Computed properties of SrMoCl6 (I4/m)

SrMoCl6 was modelled from SrMoF6 (I4/m; itself a constructed crystal) by replacing F by Cl.

Our DFT code relaxed the cell in PBEsol, with our DFT code's soft PAW datasets, plane waves to 420 eV, Gaussian smearing of 0.1 eV. A copy was also relaxed with r2SCAN (our DFT code).

Computing times, on virtual CPUs of a shared AMD EPYC server
Method | k-points | One run
PBEsol (our DFT code) | 7×7×7 | 1.9 min on 1 CPU
r2SCAN (our DFT code) | 7×7×7 | 86 s on 1 CPU
HSE06 (VASP) | 4×4×4 | not given
PBEsol+DMFT (w2dynamics) | 6×6×6 | not given
One run is the wall time to compute the 8-atom cell from scratch, at fixed geometry with those k-points, plus any analysis of its bands, orbitals and charges, which differs between methods. DMFT's k-points and times are for primitive cells, which can have fewer atoms, and one run covers its bands and all the iterations of its loop.

A machine-learned potential finds that this structure, once disturbed, distorts and gains at least 34 meV per atom. PBEsol often misses the gap of magnetic compounds like this one. The density of states is a broadened average over interpolated bands, and can be 20% or more from the value at the Fermi level itself. Bulk SrMoCl6 was computed with parallel spins. At its relaxed geometry under PBEsol, the lower of two antiparallel starts ends about 15 meV per magnetic atom higher, and no other order was tried.

The crystal is tetragonal, I4/m (No. 87), with a = 7.052 Å, c = 10.401 Å. Its sites are Cl 4e (0, 0, 0.2734), 8h (0.198, 0.355, 0); Sr 2a (0, 0, 0); Mo 2b (0, 0, 1/2).

At 0 K, PBEsol finds it unstable, with imaginary vibration at the zone centre (down to 37i cm⁻¹).

Formation energy (eV/atom): PBEsol gives −1.436, r2SCAN gives −1.662
Spin moment per atom (μB): PBEsol gives 0.25, r2SCAN gives 0.25
Volume per atom (Å³): PBEsol gives 32.33, r2SCAN gives 33.57
Density of states at E_F (states/eV per atom): PBEsol gives 0.81, r2SCAN gives 0.76
Highest phonon at Γ (cm⁻¹): PBEsol gives 352, r2SCAN gives 350

It has no band gap in PBEsol, and the states at the Fermi level are mainly Mo d and Cl p. The hybrid HSE06 in our DFT code has no result, as its electronic state failed the program's own checks. Dynamical mean-field theory (PBEsol+DMFT in w2dynamics; U = 3.7 eV and J = 0.53 eV on Mo d; a static U of 4 eV on Cl p) describes the paramagnet at 600 K. Such results depend on U and J, and some true Mott insulators stay metals. The paramagnet is a bad metal, in which d electrons of Mo scatter too strongly to form quasiparticles, so it has no mass enhancement. It has unscreened d moments of up to 1.8 μB.